Relaxed structures: Fm-3m Al(111) on I41/amd TbVO4(100)

14 cells of Al(111) on 2 of TbVO4(100), with [2-31] along [010]; the film is strained by −2.4% and −4.2% in the plane and +2.7% along its normal. The learned potential PET-MAD placed the film on the substrate, for up to three pairs of terminations. DFT then relaxed up to 6 Å on each side of the interface, with the rest of the substrate held and the rest of the film rigid, and the same atoms of each slab alone.

The interface (Al84O96Tb24V24), relaxed in r2SCAN+rVV10:
228
Lattice="0 7.1275 0 -12.5857 0 0 0 0 48" pbc="T T F"
O -6.7 0 6.795
O -0.407 0 6.795
O -7.455 3.56 6.794
O -1.162 3.56 6.794
O -9 1.299 7.928
O -2.707 1.299 7.928
O -11.447 2.259 7.927
O -5.154 2.259 7.927
O -11.448 4.865 7.922
O -5.155 4.865 7.922
O -8.997 5.822 7.926
O -2.704 5.822 7.926
V -6.297 3.562 7.98
V -0.004 3.562 7.98
V -7.857 7.125 7.982
V -1.564 7.125 7.982
Tb -9.395 3.56 8.117
Tb -3.102 3.56 8.117
Tb -11.053 7.125 8.116
Tb -4.76 7.125 8.116
O -7.361 3.563 9.356
O -1.068 3.563 9.356
O -6.793 7.122 9.358
O -0.5 7.122 9.358
O -9.905 3.564 10.289
O -3.613 3.564 10.289
O -10.543 7.124 10.29
O -4.25 7.124 10.29
V -9.437 0 11.599
V -3.144 0 11.599
O -8.35 1.311 11.604
O -2.057 1.311 11.604
O -12.098 2.252 11.605
O -5.805 2.252 11.605
V -11.012 3.563 11.598
Tb -7.855 3.563 11.578
V -4.72 3.563 11.598
Tb -1.562 3.563 11.578
O -12.102 4.873 11.606
O -5.809 4.873 11.606
O -8.35 5.816 11.609
O -2.057 5.816 11.609
Tb -6.301 7.127 11.58
Tb -0.008 7.127 11.58
O -10.533 0 12.901
O -4.24 0 12.901
O -9.919 3.564 12.901
O -3.626 3.564 12.901
O -6.773 0 13.836
O -0.48 0 13.836
O -7.386 3.564 13.836
O -1.093 3.564 13.836
Tb -11.012 0 15.15
V -7.866 0 15.15
Tb -4.72 0 15.15
V -1.573 0 15.15
O -8.959 1.314 15.15
O -2.667 1.314 15.15
O -11.492 2.249 15.15
O -5.199 2.249 15.15
Tb -9.439 3.564 15.15
V -6.293 3.564 15.15
Tb -3.146 3.564 15.15
V 0 3.564 15.15
O -11.492 4.878 15.15
O -5.199 4.878 15.15
O -8.959 5.813 15.15
O -2.667 5.813 15.15
O -6.773 0 16.465
O -0.48 0 16.465
O -7.386 3.564 16.465
O -1.093 3.564 16.465
O -10.533 0 17.4
O -4.24 0 17.4
O -9.919 3.564 17.4
O -3.626 3.564 17.4
V -9.439 0 18.714
Tb -6.293 0 18.714
V -3.146 0 18.714
Tb 0 0 18.714
O -8.346 1.314 18.714
O -2.053 1.314 18.714
O -12.106 2.249 18.714
O -5.813 2.249 18.714
V -11.012 3.564 18.714
Tb -7.866 3.564 18.714
V -4.72 3.564 18.714
Tb -1.573 3.564 18.714
O -12.106 4.878 18.714
O -5.813 4.878 18.714
O -8.346 5.813 18.714
O -2.053 5.813 18.714
O -10.533 0 20.029
O -4.24 0 20.029
O -9.919 3.564 20.029
O -3.626 3.564 20.029
O -6.773 0 20.964
O -0.48 0 20.964
O -7.386 3.564 20.964
O -1.093 3.564 20.964
Tb -11.007 0.003 22.267
V -1.571 0.005 22.273
O -8.961 1.305 22.29
O -2.664 1.314 22.286
O -11.491 2.259 22.291
O -5.201 2.251 22.285
Tb -9.445 3.562 22.266
V -6.296 3.558 22.273
Tb -3.147 3.567 22.271
V 0 3.569 22.275
O -11.494 4.878 22.274
O -5.201 4.869 22.3
O -8.957 5.814 22.277
O -2.667 5.823 22.298
V -7.867 7.123 22.275
Tb -4.719 7.125 22.271
O -0.465 0.021 23.588
O -7.404 3.54 23.586
O -1.088 3.585 23.606
O -6.779 7.111 23.607
O -9.914 3.613 24.542
O -10.542 7.085 24.542
O -4.285 0.039 24.552
O -3.579 3.526 24.551
O -5.889 4.876 25.736
O -1.982 5.819 25.748
Tb -12.575 0.009 25.784
O -8.298 1.294 25.816
O -12.153 2.272 25.8
Tb -7.878 3.559 25.782
V -4.764 3.584 25.788
Tb -1.572 3.572 25.802
Tb -6.298 7.122 25.804
V -3.105 7.112 25.794
V -9.44 0.018 25.851
O -2.038 1.324 25.918
O -5.829 2.243 25.914
V -11.015 3.55 25.851
O -12.089 4.882 25.988
O -8.367 5.811 25.986
O -10.606 0.174 27.155
O -9.845 3.392 27.153
O -3.77 3.731 27.2
O -4.108 6.958 27.199
Al -10.703 0.509 28.967
Al -9.768 3.108 28.973
Al -4.34 4.066 28.967
Al -3.542 6.678 28.976
Al -0.816 0.031 29.301
Al -7.991 1.057 29.339
Al -12.5 2.578 29.309
Al -7.066 3.604 29.305
Al -6.213 6.136 29.344
Al -5.318 1.567 29.446
Al -2.565 2.041 29.431
Al -1.687 4.635 29.358
Al -11.602 5.111 29.431
Al -8.862 5.624 29.446
Al -1.053 1.585 31.648
Al -10.933 2.095 31.58
Al -8.269 2.616 31.62
Al -4.639 5.662 31.581
Al -1.975 6.181 31.639
Al -11.847 6.698 31.628
Al -9.174 0.067 31.674
Al -6.481 0.566 31.679
Al -3.763 1.065 31.7
Al -5.558 3.136 31.652
Al -2.885 3.629 31.651
Al -0.181 4.124 31.672
Al -10.054 4.626 31.693
Al -7.344 5.146 31.66
Al -4.945 0.066 33.974
Al -2.248 0.575 33.974
Al -12.137 1.084 33.974
Al -9.44 1.593 33.974
Al -6.743 2.103 33.974
Al -4.046 2.612 33.974
Al -1.349 3.121 33.974
Al -11.238 3.63 33.974
Al -8.541 4.139 33.974
Al -5.844 4.648 33.974
Al -3.147 5.157 33.974
Al -0.45 5.666 33.974
Al -10.339 6.176 33.974
Al -7.642 6.685 33.974
Al -0.75 0.066 36.332
Al -10.638 0.575 36.332
Al -7.941 1.084 36.332
Al -5.244 1.593 36.332
Al -2.547 2.103 36.332
Al -12.436 2.612 36.332
Al -9.739 3.121 36.332
Al -7.042 3.63 36.332
Al -4.345 4.139 36.332
Al -1.649 4.648 36.332
Al -11.537 5.157 36.332
Al -8.84 5.666 36.332
Al -6.143 6.176 36.332
Al -3.446 6.685 36.332
Al -9.144 0.07 38.693
Al -6.447 0.579 38.693
Al -3.75 1.088 38.693
Al -1.053 1.597 38.693
Al -10.942 2.106 38.693
Al -8.245 2.615 38.693
Al -5.548 3.124 38.693
Al -2.851 3.634 38.693
Al -0.154 4.143 38.693
Al -10.043 4.652 38.693
Al -7.346 5.161 38.693
Al -4.649 5.67 38.693
Al -1.952 6.179 38.693
Al -11.841 6.688 38.693
Al -4.955 0.07 41.067
Al -2.258 0.58 41.067
Al -12.146 1.089 41.067
Al -9.45 1.598 41.067
Al -6.753 2.107 41.067
Al -4.056 2.616 41.067
Al -1.359 3.125 41.067
Al -11.248 3.634 41.067
Al -8.55 4.143 41.067
Al -5.854 4.652 41.067
Al -3.157 5.162 41.067
Al -0.46 5.671 41.067
Al -10.348 6.18 41.067
Al -7.652 6.689 41.067

The strained slab of Fm-3m Al(111) alone (Al84), relaxed in r2SCAN+rVV10:
84
Lattice="0 7.1275 0 -12.5857 0 0 0 0 25.6" pbc="T T F"
Al -0.817 0.022 6.99
Al -10.705 0.531 6.99
Al -8.008 1.04 6.99
Al -5.311 1.549 6.99
Al -2.615 2.058 6.99
Al -12.503 2.567 6.99
Al -9.806 3.076 6.99
Al -7.109 3.585 6.99
Al -4.412 4.095 6.99
Al -1.715 4.604 6.99
Al -11.604 5.113 6.99
Al -8.907 5.622 6.99
Al -6.21 6.131 6.99
Al -3.513 6.64 6.99
Al -9.187 0.052 9.314
Al -6.49 0.561 9.314
Al -3.793 1.07 9.314
Al -1.096 1.579 9.314
Al -10.985 2.088 9.314
Al -8.288 2.598 9.314
Al -5.591 3.107 9.314
Al -2.894 3.616 9.314
Al -0.197 4.125 9.314
Al -10.086 4.634 9.314
Al -7.389 5.143 9.314
Al -4.692 5.652 9.314
Al -1.995 6.161 9.314
Al -11.884 6.67 9.314
Al -4.984 0.059 11.618
Al -2.287 0.568 11.618
Al -12.176 1.077 11.618
Al -9.479 1.586 11.618
Al -6.782 2.095 11.618
Al -4.085 2.604 11.618
Al -1.388 3.114 11.618
Al -11.277 3.623 11.618
Al -8.58 4.132 11.618
Al -5.883 4.641 11.618
Al -3.186 5.15 11.618
Al -0.489 5.659 11.618
Al -10.378 6.168 11.618
Al -7.681 6.677 11.618
Al -0.789 0.059 13.977
Al -10.677 0.568 13.977
Al -7.981 1.077 13.977
Al -5.284 1.586 13.977
Al -2.587 2.095 13.977
Al -12.475 2.604 13.977
Al -9.778 3.114 13.977
Al -7.082 3.623 13.977
Al -4.385 4.132 13.977
Al -1.688 4.641 13.977
Al -11.576 5.15 13.977
Al -8.88 5.659 13.977
Al -6.183 6.168 13.977
Al -3.486 6.677 13.977
Al -9.183 0.062 16.338
Al -6.486 0.572 16.338
Al -3.789 1.081 16.338
Al -1.092 1.59 16.338
Al -10.981 2.099 16.338
Al -8.284 2.608 16.338
Al -5.587 3.117 16.338
Al -2.89 3.626 16.338
Al -0.193 4.135 16.338
Al -10.082 4.644 16.338
Al -7.385 5.154 16.338
Al -4.688 5.663 16.338
Al -1.991 6.172 16.338
Al -11.88 6.681 16.338
Al -4.994 0.063 18.711
Al -2.297 0.572 18.711
Al -12.186 1.081 18.711
Al -9.489 1.59 18.711
Al -6.792 2.099 18.711
Al -4.095 2.608 18.711
Al -1.398 3.118 18.711
Al -11.287 3.627 18.711
Al -8.59 4.136 18.711
Al -5.893 4.645 18.711
Al -3.196 5.154 18.711
Al -0.499 5.663 18.711
Al -10.388 6.172 18.711
Al -7.691 6.681 18.711
